Relaxed point defects in LiSiGa3MgTe2Se6 (P1)

Each is one defect in a periodic cell, named by the atoms that it adds and removes. Nearby atoms may have rearranged, and its site needn't be the most stable one. Unless it was free, the lattice is the bulk crystal's, which may come from another functional.

Se in place of one Li atom (Ga12Li3Mg4Se25Si4Te8, charge -2, atomic moments summing to 0.6 μB), loosely relaxed in r2SCAN+rVV10:
56
Lattice="11.8281 0.0038 -0.0017 5.6338 0.0224 10.6947 5.7694 -11.5344 0.0006" pbc="T T T"
Li 11.744 -5.727 0.044
Si 3.094 -2.743 0.005
Li 11.681 -11.517 0.057
Si 8.92 -8.529 0.078
Si 14.785 -8.384 0.077
Se 11.227 -1.315 0.226
Si 9.183 -2.505 0.324
Te 7.397 -10.052 1.294
Se 10.148 -7.128 1.436
Se 16.065 -7.048 1.449
Te 7.491 -4.234 1.415
Se 4.28 -1.369 1.398
Te 13.395 -9.938 1.513
Te 13.511 -4.208 1.484
Se 9.559 -1.484 2.525
Ga 5.833 -8.479 2.642
Ga 11.764 -2.553 2.592
Ga 5.746 -2.808 2.688
Ga 11.649 -8.485 2.777
Se 7.225 -6.965 3.943
Se 10.545 -4.393 3.931
Se 13.293 -1.177 3.944
Se 10.171 -10.008 3.972
Se 16.306 -9.988 3.961
Se 13.141 -7.039 4.02
Se 4.365 -4.336 3.986
Se 6.945 -1.207 4.062
Mg 8.805 -2.808 4.976
Ga 17.707 -11.348 5.396
Mg 8.596 -8.566 5.418
Mg 14.623 -8.641 5.367
Ga 5.864 -5.58 5.404
Mg 14.618 -2.83 5.414
Ga 11.486 -11.313 5.524
Ga 11.796 -5.65 5.483
Se 7.267 -4.134 6.733
Te 10.441 -1.359 6.826
Se 13.012 -9.977 6.882
Se 18.904 -9.95 6.966
Te 10.365 -7.157 7.05
Te 16.289 -7.072 6.992
Se 13.073 -4.214 6.955
Te 4.429 -1.315 7.12
Ga 14.572 -11.36 8.145
Ga 8.635 -5.539 8.15
Ga 14.557 -5.586 8.291
Ga 20.371 -11.288 8.398
Se 7.452 -1.453 9.304
Se 15.928 -9.803 9.448
Se 13.199 -7.258 9.404
Se 19.055 -7.082 9.428
Se 10.073 -4.061 9.421
Se 9.93 -9.718 9.585
Se 15.883 -4.09 9.578
Se 13.299 -1.384 9.626
Li 11.479 -5.799 10.624

Se in place of one Mg atom (Ga12Li4Mg3Se25Si4Te8, charge +2), loosely relaxed in r2SCAN+rVV10:
56
Lattice="11.8281 0.0038 -0.0017 5.6338 0.0224 10.6947 5.7694 -11.5344 0.0006" pbc="T T T"
Li 5.815 -5.771 0.028
Li 11.724 -5.784 0
Li 5.896 -0.006 0.02
Si 8.869 -8.487 0.101
Si 3.041 -2.732 0.09
Li 11.826 -0.049 0.06
Si 14.82 -8.484 0.156
Si 8.95 -2.738 0.152
Se 4.291 -1.363 1.439
Te 7.498 -10.011 1.54
Se 10.099 -7.088 1.456
Se 16.053 -7.08 1.496
Te 13.463 -4.253 1.495
Te 7.484 -4.248 1.54
Se 10.186 -1.36 1.504
Te 13.4 -10.026 1.551
Ga 5.785 -8.473 2.727
Ga 11.68 -8.442 2.683
Ga 11.744 -2.739 2.743
Ga 5.766 -2.738 2.782
Se 7.204 -6.8 3.939
Se 10.332 -10.086 3.978
Se 16.236 -10.015 3.981
Se 13.112 -6.985 3.969
Se 4.373 -4.319 3.994
Se 10.319 -4.308 3.958
Se 7.214 -1.204 3.994
Se 13.194 -1.223 3.982
Ga 17.609 -11.367 5.402
Se 8.614 -8.603 5.367
Mg 14.567 -8.611 5.389
Ga 11.766 -5.587 5.361
Mg 14.558 -2.873 5.426
Mg 8.746 -2.798 5.381
Ga 11.719 -11.402 5.547
Ga 5.786 -5.518 5.516
Se 7.157 -4.152 6.943
Se 18.896 -9.972 7.018
Se 12.988 -9.941 6.96
Te 10.297 -7.207 6.98
Te 16.266 -7.098 7.038
Se 12.945 -4.248 6.979
Te 4.48 -1.37 7.042
Te 10.467 -1.29 7.04
Ga 14.475 -11.334 8.269
Ga 8.537 -5.572 8.303
Ga 14.524 -5.585 8.262
Ga 20.44 -11.389 8.358
Se 13.135 -7.191 9.448
Se 7.332 -1.432 9.443
Se 15.862 -9.78 9.51
Se 19.072 -7.245 9.473
Se 10.025 -4.057 9.466
Se 15.902 -4.037 9.521
Se 13.225 -1.449 9.49
Se 9.976 -9.797 9.564

Se in place of one Mg atom (Ga12Li4Mg3Se25Si4Te8, charge -2), relaxed in r2SCAN+rVV10:
56
Lattice="11.8281 0.0038 -0.0017 5.6338 0.0224 10.6947 5.7694 -11.5344 0.0006" pbc="T T T"
Li 5.784 -5.905 0.023
Li 17.611 -11.492 0.095
Si 8.904 -8.477 0.121
Si 3.064 -2.719 0.129
Si 8.987 -2.724 0.085
Si 14.883 -8.494 0.183
Se 10.214 -7.14 1.443
Te 7.495 -4.222 1.433
Se 4.315 -1.31 1.446
Te 13.384 -10.01 1.506
Te 13.47 -4.242 1.516
Se 10.236 -1.381 1.465
Te 7.541 -9.989 1.563
Se 16.194 -7.275 1.588
Ga 5.806 -2.701 2.749
Ga 11.674 -8.548 2.836
Ga 11.762 -2.739 2.783
Ga 5.994 -8.601 3.184
Se 7.282 -6.392 3.643
Se 16.096 -10.215 4
Se 13.138 -6.967 3.998
Se 10.383 -4.317 3.977
Se 4.351 -4.159 4.003
Se 7.309 -1.269 3.985
Se 13.138 -1.171 4.023
Se 10.298 -10.001 4.092
Se 7.319 -8.378 5.301
Ga 11.729 -11.333 5.381
Mg 14.586 -8.623 5.364
Ga 5.875 -5.479 5.357
Mg 8.685 -2.946 5.372
Mg 14.609 -2.734 5.439
Ga 17.468 -11.466 5.534
Ga 11.762 -5.635 5.503
Se 13.032 -9.979 6.925
Te 10.328 -7.162 6.937
Te 16.319 -7.056 6.931
Se 13.06 -4.152 6.93
Se 7.137 -4.194 6.99
Te 4.574 -1.308 7.014
Te 10.334 -1.485 7.072
Se 18.668 -10.142 7.162
Ga 20.442 -11.334 8.229
Ga 8.699 -5.644 8.187
Ga 14.562 -5.584 8.178
Ga 14.475 -11.368 8.256
Se 13.201 -7.203 9.43
Se 9.991 -9.811 9.525
Se 15.862 -9.797 9.493
Se 19.172 -7.218 9.488
Se 15.949 -4.059 9.506
Se 7.325 -1.413 9.512
Se 13.302 -1.407 9.453
Se 10.009 -4.083 9.566
Li 17.334 -11.499 10.663
Li 17.428 -5.788 10.673

Se in place of one Mg atom (Ga12Li4Mg3Se25Si4Te8, charge -4), loosely relaxed in r2SCAN+rVV10:
56
Lattice="11.8281 0.0038 -0.0017 5.6338 0.0224 10.6947 5.7694 -11.5344 0.0006" pbc="T T T"
Li 5.863 -5.779 0.049
Si 8.869 -8.488 0.134
Li 11.786 -5.797 0.084
Si 3.133 -2.737 0.126
Si 8.859 -2.773 0.304
Te 13.37 -9.977 1.36
Se 16.046 -7.15 1.351
Se 4.417 -1.385 1.449
Te 7.384 -10.005 1.452
Se 10.178 -7.166 1.494
Te 13.514 -4.195 1.548
Se 10.278 -1.394 1.545
Te 7.556 -4.458 1.773
Ga 11.765 -8.526 2.792
Ga 5.735 -8.431 2.771
Ga 5.849 -2.809 2.814
Ga 11.838 -2.657 2.868
Se 16.062 -10.045 3.816
Se 10.481 -10.222 3.863
Se 7.405 -1.279 3.882
Se 13.174 -6.941 4.004
Se 10.473 -4.319 4.002
Se 7.074 -6.949 4.058
Se 4.299 -4.117 4.134
Se 13.16 -1.079 4.125
Mg 8.741 -2.918 5.319
Ga 11.835 -11.458 5.401
Mg 14.645 -8.557 5.364
Ga 5.772 -5.534 5.425
Ga 17.438 -11.162 5.469
Se 8.346 -9.688 5.551
Ga 11.864 -5.543 5.56
Mg 14.704 -2.483 5.678
Se 13.082 -9.945 6.862
Te 10.44 -7.126 6.925
Se 7.208 -4.222 6.911
Se 18.169 -9.511 6.993
Se 13.057 -4.001 7.002
Te 10.372 -1.357 6.971
Te 16.139 -6.929 7.066
Te 4.947 -1.405 7.127
Ga 20.06 -11.438 7.474
Ga 8.751 -5.641 8.135
Ga 14.465 -11.371 8.224
Ga 14.481 -5.421 8.322
Se 21.581 -9.874 9.244
Se 19.122 -7.093 9.427
Se 15.829 -9.833 9.539
Se 13.17 -7.188 9.457
Se 10.067 -4.052 9.496
Se 13.417 -1.492 9.53
Se 7.382 -1.43 9.538
Se 15.909 -4.083 9.719
Li 17.215 0.02 10.529
Si 20.484 -8.515 10.624
Li 11.631 -0.103 10.567

Se in place of one Mg atom (Ga12Li4Mg3Se25Si4Te8, charge +1, atomic moments summing to 0.6 μB), loosely relaxed in r2SCAN+rVV10:
56
Lattice="11.8281 0.0038 -0.0017 5.6338 0.0224 10.6947 5.7694 -11.5344 0.0006" pbc="T T T"
Li 5.823 -5.785 0.009
Li 11.746 -5.809 0.006
Si 8.886 -8.498 0.096
Si 14.828 -8.503 0.134
Si 8.966 -2.756 0.145
Si 3.049 -2.717 0.094
Li 11.836 -0.031 0.071
Se 10.138 -7.13 1.448
Se 4.302 -1.342 1.43
Te 13.413 -10.031 1.534
Se 16.063 -7.099 1.474
Te 7.488 -4.26 1.528
Te 13.466 -4.24 1.49
Se 10.208 -1.38 1.5
Te 7.512 -10.002 1.554
Ga 5.803 -8.46 2.731
Ga 11.645 -8.539 2.749
Ga 5.778 -2.722 2.765
Ga 11.757 -2.746 2.763
Se 7.196 -6.702 3.862
Se 10.272 -10.092 3.986
Se 16.279 -10.006 4.011
Se 13.112 -7.012 3.952
Se 4.345 -4.262 3.985
Se 10.337 -4.329 3.953
Se 7.246 -1.229 3.979
Se 13.194 -1.216 3.995
Ga 11.699 -11.362 5.448
Mg 14.574 -8.611 5.382
Ga 11.782 -5.615 5.364
Mg 8.727 -2.842 5.358
Ga 17.62 -11.389 5.462
Ga 5.774 -5.485 5.464
Mg 14.571 -2.833 5.453
Se 8.226 -8.266 5.632
Se 12.995 -9.955 6.924
Se 7.162 -4.171 6.942
Te 10.283 -7.172 6.974
Te 16.287 -7.087 7.007
Se 12.974 -4.258 6.968
Te 4.532 -1.362 7.025
Te 10.413 -1.345 7.012
Se 18.809 -10.089 7.162
Ga 14.469 -11.345 8.244
Ga 20.458 -11.422 8.338
Ga 8.59 -5.562 8.304
Ga 14.543 -5.596 8.259
Se 13.151 -7.208 9.438
Se 9.991 -9.812 9.547
Se 15.863 -9.79 9.488
Se 19.094 -7.236 9.46
Se 15.928 -4.059 9.524
Se 10.041 -4.034 9.492
Se 13.251 -1.481 9.488
Se 7.328 -1.426 9.453
Li 11.554 0.016 10.687

Se in place of one Mg atom (Ga12Li4Mg3Se25Si4Te8, charge -1, atomic moments summing to 0.6 μB), relaxed in r2SCAN+rVV10:
56
Lattice="11.8281 0.0038 -0.0017 5.6338 0.0224 10.6947 5.7694 -11.5344 0.0006" pbc="T T T"
Si 8.895 -8.484 0.115
Si 14.85 -8.499 0.111
Si 3.064 -2.736 0.069
Li 11.865 0.001 0.12
Si 8.978 -2.768 0.159
Se 10.199 -7.142 1.438
Se 16.076 -7.103 1.446
Se 4.322 -1.348 1.396
Te 13.447 -10.018 1.528
Te 7.505 -4.283 1.533
Te 13.468 -4.237 1.48
Se 10.235 -1.384 1.506
Te 7.529 -9.972 1.591
Ga 11.684 -8.56 2.799
Ga 5.837 -8.398 2.771
Ga 5.779 -2.726 2.753
Ga 11.783 -2.736 2.79
Se 7.176 -6.629 3.803
Se 16.313 -9.977 4.049
Se 13.148 -6.969 3.958
Se 10.393 -4.326 3.968
Se 4.314 -4.198 4.001
Se 7.273 -1.262 3.963
Se 13.199 -1.179 4.021
Se 10.303 -10.007 4.054
Mg 8.699 -2.908 5.329
Ga 11.714 -11.334 5.376
Mg 14.578 -8.582 5.38
Ga 5.775 -5.494 5.417
Ga 17.618 -11.39 5.537
Ga 11.763 -5.668 5.455
Mg 14.577 -2.783 5.484
Se 7.534 -8.331 5.699
Te 10.233 -7.252 6.822
Se 13.026 -9.969 6.904
Se 7.154 -4.202 6.934
Te 16.279 -7.066 7.014
Se 12.99 -4.207 6.966
Te 10.355 -1.4 6.985
Te 4.58 -1.342 7.007
Se 18.709 -10.19 7.343
Ga 14.483 -11.351 8.232
Ga 8.668 -5.667 8.159
Ga 14.525 -5.583 8.232
Ga 20.51 -11.41 8.327
Se 13.163 -7.219 9.436
Se 19.127 -7.238 9.441
Se 10.04 -9.808 9.546
Se 15.858 -9.798 9.508
Se 10.014 -4.068 9.457
Se 15.929 -4.071 9.532
Se 13.309 -1.455 9.513
Se 7.334 -1.407 9.472
Li 17.366 -11.493 10.68
Li 11.454 -5.763 10.661
Li 17.411 -5.797 10.668

Se in place of one Mg atom (Ga12Li4Mg3Se25Si4Te8, charge -3, atomic moments summing to 0.6 μB), loosely relaxed in r2SCAN+rVV10:
56
Lattice="11.8281 0.0038 -0.0017 5.6338 0.0224 10.6947 5.7694 -11.5344 0.0006" pbc="T T T"
Li 5.773 -5.932 0.008
Li 5.79 -11.423 0.139
Si 8.898 -8.501 0.134
Si 14.821 -8.426 0.096
Si 8.983 -2.756 0.079
Si 3.063 -2.722 0.131
Se 10.235 -7.141 1.421
Te 7.511 -4.263 1.445
Se 10.241 -1.394 1.435
Se 4.326 -1.319 1.443
Te 13.383 -9.989 1.465
Se 16.089 -7.235 1.488
Te 13.468 -4.245 1.515
Te 7.521 -9.915 1.618
Ga 5.819 -2.724 2.741
Ga 11.668 -8.564 2.814
Ga 11.784 -2.715 2.78
Ga 17.742 -8.464 3.31
Se 7.503 -6.282 3.834
Se 16.04 -10.35 4.025
Se 13.129 -6.994 3.997
Se 10.409 -4.298 3.968
Se 4.372 -4.195 3.99
Se 7.325 -1.289 3.975
Se 13.166 -1.165 4.026
Se 10.304 -10.02 4.087
Mg 14.605 -8.677 5.32
Ga 11.748 -11.342 5.374
Se 7.371 -8.311 5.405
Ga 5.927 -5.444 5.388
Mg 8.672 -2.986 5.378
Mg 14.635 -2.748 5.41
Ga 17.45 -11.504 5.544
Ga 11.773 -5.629 5.493
Se 13.037 -9.987 6.926
Te 16.307 -7.058 6.873
Se 13.079 -4.143 6.908
Te 10.377 -7.118 6.998
Te 4.573 -1.31 7.002
Se 7.106 -4.128 7.061
Te 10.328 -1.533 7.098
Se 18.647 -10.183 7.173
Ga 20.434 -11.343 8.228
Ga 8.65 -5.639 8.182
Ga 14.556 -5.613 8.153
Ga 14.488 -11.381 8.255
Se 19.06 -7.243 9.346
Se 13.207 -7.22 9.426
Se 9.958 -9.806 9.506
Se 15.869 -9.793 9.476
Se 15.943 -4.082 9.486
Se 13.301 -1.433 9.452
Se 9.99 -4.1 9.573
Se 7.321 -1.38 9.551
Li 17.334 -11.498 10.65
Li 17.44 -5.789 10.646

Se in place of one Ga atom (Ga11Li4Mg4Se25Si4Te8, charge +3), loosely relaxed in r2SCAN+rVV10:
56
Lattice="11.8281 0.0038 -0.0017 5.6338 0.0224 10.6947 5.7694 -11.5344 0.0006" pbc="T T T"
Li 17.553 -11.482 0.085
Si 8.969 -2.793 0.143
Si 8.951 -8.558 0.171
Si 2.95 -2.614 0.157
Li 5.924 -0.141 0.237
Se 4.325 -6.822 1.175
Se 10.222 -7.159 1.48
Te 7.503 -4.301 1.498
Se 10.203 -1.389 1.464
Te 7.44 -9.992 1.599
Te 13.476 -4.235 1.551
Se 4.22 -1.349 1.583
Te 13.707 -9.802 1.665
Ga 5.65 -8.335 2.504
Ga 11.637 -2.809 2.743
Ga 5.798 -2.79 2.784
Ga 11.7 -8.386 2.93
Se 15.656 -9.907 3.375
Se 10.372 -10.079 4.001
Se 7.063 -7.06 3.987
Se 13.148 -6.848 4.04
Se 4.371 -4.344 3.976
Se 10.297 -4.345 4.005
Se 7.266 -1.229 3.96
Se 13.142 -1.285 4.052
Mg 8.622 -8.643 5.287
Mg 14.527 -8.545 5.372
Ga 5.777 -5.619 5.435
Mg 8.674 -2.87 5.379
Ga 11.756 -11.401 5.493
Se 17.556 -11.43 5.515
Ga 11.746 -5.548 5.51
Mg 14.651 -2.942 5.498
Se 13.155 -10.058 6.934
Se 7.036 -4.163 6.895
Se 18.869 -10.05 6.982
Te 16.299 -7.184 7.014
Te 10.308 -7.111 6.991
Te 4.522 -1.357 7.029
Se 13.062 -4.242 7.051
Te 10.51 -1.71 7.363
Ga 8.541 -5.57 8.093
Ga 20.444 -11.425 8.335
Ga 14.593 -5.678 8.281
Ga 14.545 -11.426 8.371
Se 19.051 -7.251 9.341
Se 9.893 -3.813 9.328
Se 10.019 -9.771 9.432
Se 13.251 -7.333 9.45
Se 15.939 -4.062 9.506
Se 7.231 -1.367 9.512
Se 15.979 -9.896 9.639
Se 13.265 -1.397 9.579
Li 11.642 -5.595 10.328
Si 20.609 -8.287 10.647
Li 17.385 -5.767 10.689

Se in place of one Ga atom (Ga11Li4Mg4Se25Si4Te8, charge +1), loosely relaxed in r2SCAN+rVV10:
56
Lattice="11.8281 0.0038 -0.0017 5.6338 0.0224 10.6947 5.7694 -11.5344 0.0006" pbc="T T T"
Si 8.891 -8.5 0.124
Si 14.801 -8.439 0.106
Li 11.769 -5.84 0.07
Si 3.062 -2.723 0.113
Li 11.805 -0.091 0.058
Si 8.986 -2.866 0.178
Te 13.408 -10.037 1.442
Se 16.057 -7.08 1.434
Te 7.446 -10.007 1.523
Se 10.138 -7.155 1.503
Te 13.477 -4.235 1.523
Se 4.32 -1.364 1.466
Se 10.183 -1.412 1.488
Te 7.523 -4.332 1.594
Ga 11.688 -8.552 2.74
Ga 5.719 -8.488 2.746
Ga 5.813 -2.752 2.783
Ga 11.759 -2.736 2.78
Se 10.282 -10.135 3.949
Se 16.119 -10.073 3.902
Se 7.133 -6.924 3.939
Se 13.104 -7.015 3.967
Se 4.388 -4.262 4.041
Se 10.368 -4.303 3.999
Se 7.244 -1.237 4.048
Se 13.185 -1.18 3.993
Mg 8.705 -8.516 5.203
Ga 17.556 -11.311 5.381
Mg 14.556 -8.615 5.374
Ga 11.78 -5.621 5.441
Mg 8.766 -2.836 5.414
Mg 14.555 -2.838 5.41
Ga 11.717 -11.323 5.472
Ga 5.819 -5.58 5.464
Se 18.843 -9.738 6.715
Se 7.108 -4.142 6.924
Se 12.984 -9.936 6.967
Te 10.303 -7.08 6.985
Te 16.275 -7.131 7.009
Se 13.058 -4.239 6.953
Te 10.471 -1.28 7.032
Te 4.488 -1.303 7.121
Ga 8.599 -5.541 8.234
Ga 14.488 -11.329 8.268
Se 20.31 -11.22 8.287
Ga 14.564 -5.62 8.262
Se 19.083 -7.203 9.424
Se 15.881 -9.803 9.535
Se 10.102 -9.694 9.542
Se 13.176 -7.227 9.455
Se 15.981 -4.123 9.546
Se 10.018 -4.022 9.483
Se 13.189 -1.73 9.528
Se 7.348 -1.419 9.463
Li 11.471 -5.753 10.659
Li 11.548 -0.072 10.658

Se in place of one Ga atom (Ga11Li4Mg4Se25Si4Te8, charge +2, atomic moments summing to 0.6 μB), loosely relaxed in r2SCAN+rVV10:
56
Lattice="11.8281 0.0038 -0.0017 5.6338 0.0224 10.6947 5.7694 -11.5344 0.0006" pbc="T T T"
Si 14.928 -8.381 0.051
Si 8.947 -2.776 0.116
Si 2.999 -2.66 0.104
Li 11.818 -0.009 0.073
Si 8.918 -8.523 0.167
Li 5.94 -0.071 0.196
Se 4.296 -6.942 1.324
Se 10.193 -7.14 1.483
Te 7.504 -4.289 1.495
Te 13.478 -4.269 1.487
Se 4.242 -1.359 1.527
Se 10.197 -1.403 1.452
Te 7.456 -10.014 1.578
Te 13.59 -9.89 1.626
Ga 5.659 -8.452 2.639
Ga 11.642 -2.855 2.698
Ga 5.795 -2.779 2.766
Ga 11.694 -8.437 2.865
Se 15.815 -10.05 3.597
Se 13.152 -1.349 3.934
Se 10.324 -10.067 4.007
Se 7.098 -7.065 4.008
Se 13.137 -6.898 4.016
Se 10.296 -4.37 3.989
Se 4.394 -4.341 3.978
Se 7.247 -1.223 3.965
Mg 8.639 -8.618 5.374
Mg 14.543 -8.574 5.374
Ga 5.808 -5.616 5.446
Mg 8.694 -2.855 5.35
Mg 14.641 -2.915 5.444
Ga 11.719 -11.385 5.482
Se 17.628 -11.325 5.46
Ga 11.756 -5.577 5.487
Se 13.067 -9.998 6.938
Se 7.09 -4.171 6.899
Te 10.353 -7.116 7.024
Te 16.276 -7.145 7.024
Se 13.045 -4.209 6.999
Te 4.479 -1.328 7.022
Se 18.897 -9.901 7.115
Te 10.514 -1.493 7.174
Ga 8.605 -5.555 8.142
Ga 14.516 -11.35 8.32
Ga 14.55 -5.638 8.261
Ga 20.436 -11.364 8.355
Se 19.103 -7.227 9.386
Se 9.963 -3.871 9.351
Se 10.033 -9.782 9.514
Se 13.213 -7.285 9.458
Se 15.92 -4.052 9.489
Se 7.286 -1.39 9.454
Se 13.244 -1.401 9.533
Se 15.933 -9.85 9.614
Li 11.537 -5.657 10.461
Li 17.35 -5.792 10.654

Se in place of one Si atom (Ga12Li4Mg4Se25Si3Te8, charge +2), loosely relaxed in r2SCAN+rVV10:
56
Lattice="11.8281 0.0038 -0.0017 5.6338 0.0224 10.6947 5.7694 -11.5344 0.0006" pbc="T T T"
Si 8.902 -2.736 0.044
Li 17.6 -11.501 0.073
Si 14.904 -8.527 0.118
Li 5.902 -0.097 0.113
Se 8.805 -8.553 0.218
Si 3.031 -2.69 0.211
Se 10.132 -1.336 1.371
Te 13.419 -10.014 1.488
Se 4.398 -7.237 1.475
Te 7.563 -4.311 1.451
Te 13.418 -4.25 1.545
Se 10.153 -7.15 1.612
Se 4.31 -1.393 1.613
Te 7.563 -10.374 1.949
Ga 11.618 -2.724 2.624
Ga 11.789 -8.509 2.832
Ga 5.905 -2.834 2.777
Ga 17.604 -8.64 2.914
Se 10.268 -4.353 3.849
Se 12.981 -1.048 3.861
Se 13.211 -6.946 4
Se 4.515 -4.42 3.955
Se 7.325 -1.266 3.968
Se 10.425 -10.066 4.078
Se 16.053 -10.063 4.088
Se 7.237 -7.079 4.126
Mg 14.776 -2.658 4.995
Ga 11.898 -5.379 5.263
Mg 8.687 -8.783 5.427
Mg 8.744 -2.869 5.379
Ga 11.78 -11.471 5.495
Ga 17.484 -11.296 5.545
Mg 14.53 -8.571 5.531
Ga 5.863 -5.657 5.543
Se 13.089 -3.817 6.59
Se 12.965 -10.018 6.989
Se 18.889 -9.951 6.995
Se 7.213 -4.221 6.959
Te 4.492 -1.415 6.966
Te 16.164 -7.019 7.149
Te 10.575 -6.826 7.076
Te 10.41 -1.363 7.088
Ga 14.3 -5.36 7.952
Ga 20.41 -11.393 8.233
Ga 14.4 -11.426 8.289
Ga 8.668 -5.456 8.418
Se 12.54 -6.968 8.734
Se 10.007 -9.811 9.44
Se 13.204 -1.426 9.415
Se 19.2 -7.183 9.486
Se 15.77 -4.136 9.452
Se 7.282 -1.467 9.534
Se 15.857 -9.905 9.553
Se 10.065 -3.933 9.623
Li 17.313 -5.817 10.634
Li 11.435 -5.747 10.683

Se in place of one Si atom (Ga12Li4Mg4Se25Si3Te8, charge +1, atomic moments summing to 0.6 μB), loosely relaxed in r2SCAN+rVV10:
56
Lattice="11.8281 0.0038 -0.0017 5.6338 0.0224 10.6947 5.7694 -11.5344 0.0006" pbc="T T T"
Li 17.592 -11.516 0.048
Se 8.864 -8.468 0.147
Si 14.856 -8.503 0.108
Si 8.923 -2.728 0.081
Li 5.906 -0.075 0.08
Si 3.043 -2.721 0.152
Se 10.163 -1.341 1.418
Te 13.392 -9.998 1.492
Se 16.148 -7.182 1.465
Te 7.547 -4.286 1.483
Te 13.445 -4.256 1.526
Se 4.298 -1.382 1.531
Se 10.204 -7.063 1.678
Te 7.537 -10.241 1.8
Ga 11.68 -2.727 2.667
Ga 5.854 -2.794 2.764
Ga 17.576 -8.582 2.853
Ga 11.779 -8.49 2.859
Se 10.326 -4.338 3.898
Se 13.062 -1.101 3.886
Se 10.362 -10.059 4.044
Se 13.211 -6.95 4.044
Se 4.464 -4.373 3.955
Se 7.283 -1.248 3.969
Se 16.09 -10.067 4.05
Se 7.189 -7.039 4.065
Mg 14.692 -2.743 5.161
Mg 8.693 -8.656 5.429
Ga 11.83 -5.493 5.384
Mg 8.722 -2.876 5.35
Ga 11.727 -11.435 5.475
Ga 17.532 -11.324 5.492
Mg 14.559 -8.589 5.52
Ga 5.846 -5.62 5.504
Se 13.059 -3.966 6.746
Se 7.178 -4.195 6.94
Se 12.962 -10.012 6.97
Se 18.892 -9.948 6.951
Te 10.431 -6.985 7.021
Te 4.49 -1.395 6.989
Te 10.42 -1.377 7.034
Te 16.221 -7.035 7.112
Ga 14.376 -5.457 8.106
Ga 14.419 -11.433 8.243
Ga 20.39 -11.374 8.224
Ga 8.652 -5.528 8.31
Se 12.803 -7.07 9.013
Se 13.222 -1.425 9.436
Se 15.892 -9.912 9.469
Se 9.97 -9.812 9.465
Se 19.141 -7.186 9.471
Se 15.838 -4.088 9.491
Se 10.042 -3.99 9.55
Se 7.296 -1.466 9.498
Li 11.445 -5.751 10.681
Li 17.336 -5.784 10.69

Te in place of one Li atom (Ga12Li3Mg4Se24Si4Te9, charge +1), relaxed in r2SCAN+rVV10:
56
Lattice="11.8281 0.0038 -0.0017 5.6338 0.0224 10.6947 5.7694 -11.5344 0.0006" pbc="T T T"
Li 11.651 -11.516 0.055
Si 9.038 -8.327 0.118
Si 8.777 -2.874 0.071
Si 14.755 -8.41 0.21
Si 3.115 -2.735 0.16
Te 7.636 -9.879 1.408
Se 16.075 -7.094 1.506
Se 10.283 -6.959 1.462
Te 7.409 -4.394 1.482
Te 13.423 -4.227 1.49
Se 4.311 -1.348 1.514
Te 13.385 -9.984 1.567
Se 9.829 -1.606 1.731
Ga 5.842 -8.516 2.72
Ga 11.686 -8.418 2.786
Ga 5.814 -2.784 2.776
Ga 11.735 -2.823 2.893
Se 16.233 -10.064 3.928
Se 10.289 -10.037 3.939
Se 13.147 -1.196 3.944
Se 7.239 -6.989 3.987
Se 13.133 -6.944 4.04
Se 4.423 -4.351 3.979
Se 7.248 -1.257 4.01
Se 10.305 -4.35 4.081
Mg 14.619 -2.846 5.31
Ga 11.695 -11.32 5.422
Ga 17.602 -11.342 5.439
Mg 8.675 -8.612 5.382
Mg 14.611 -8.605 5.354
Ga 5.874 -5.618 5.434
Ga 11.773 -5.624 5.532
Mg 8.703 -2.829 5.466
Se 12.993 -9.91 6.916
Se 18.904 -9.942 6.915
Se 13.059 -4.14 6.925
Te 4.502 -1.34 6.927
Te 16.3 -7.095 7.005
Se 7.117 -4.203 6.957
Te 10.43 -1.289 7.033
Te 10.355 -7.14 7.092
Ga 20.351 -11.416 8.166
Ga 14.55 -11.199 8.24
Ga 8.618 -5.58 8.248
Ga 14.584 -5.533 8.179
Se 7.498 -1.5 9.341
Se 13.274 -7.152 9.411
Se 19.083 -7.216 9.448
Se 21.697 -9.752 9.498
Se 15.966 -9.723 9.522
Se 10.025 -4.061 9.523
Se 15.921 -3.95 9.475
Se 13.198 -1.412 9.471
Li 11.416 -5.893 10.591
Li 17.404 -5.684 10.6
Te 17.006 -0.416 10.68

Te in place of one Li atom (Ga12Li3Mg4Se24Si4Te9, charge +3), relaxed in r2SCAN+rVV10:
56
Lattice="11.8281 0.0038 -0.0017 5.6338 0.0224 10.6947 5.7694 -11.5344 0.0006" pbc="T T T"
Li 5.901 -5.841 0.089
Li 11.612 -5.766 0.131
Li 5.902 -0.037 0.054
Si 14.633 -8.324 0.227
Si 3.226 -2.833 0.208
Te 7.424 -10.092 1.496
Te 13.362 -10.006 1.548
Se 9.99 -7.232 1.523
Se 16.02 -7.059 1.528
Te 13.501 -4.276 1.519
Se 4.329 -1.352 1.523
Se 10.252 -1.38 1.466
Te 7.638 -4.169 1.558
Ga 11.601 -8.55 2.809
Ga 17.424 -8.509 2.834
Ga 5.857 -2.707 2.826
Ga 11.934 -2.763 2.885
Se 7.163 -7.031 3.916
Se 16.127 -10.17 3.972
Se 10.193 -10.125 3.993
Se 13.034 -7 3.98
Se 4.464 -4.291 4.003
Se 10.388 -4.267 3.95
Se 7.292 -1.179 4.027
Se 13.292 -1.166 4.048
Mg 14.524 -8.606 5.349
Mg 8.628 -8.583 5.386
Ga 5.851 -5.634 5.443
Mg 8.736 -2.856 5.378
Ga 11.686 -11.352 5.473
Ga 17.614 -11.362 5.459
Ga 11.752 -5.584 5.462
Mg 14.682 -2.881 5.457
Se 18.81 -9.861 6.925
Se 7.146 -4.201 6.902
Se 13.039 -4.181 6.949
Se 12.964 -9.938 6.968
Te 10.313 -7.084 7.005
Te 16.259 -7.143 6.987
Te 10.488 -1.393 7.005
Te 4.516 -1.27 7.12
Ga 14.583 -11.311 8.105
Ga 20.28 -11.272 8.156
Ga 14.54 -5.608 8.176
Ga 8.617 -5.558 8.262
Se 7.602 -1.633 9.333
Se 9.744 -9.523 9.419
Se 13.149 -7.227 9.408
Se 13.238 -1.379 9.432
Se 15.909 -9.836 9.486
Se 18.986 -7.095 9.489
Se 10.122 -4.105 9.529
Se 15.944 -4.055 9.456
Te 5.591 -0.037 10.37
Si 14.542 -8.481 10.675
Si 14.571 -2.727 10.679
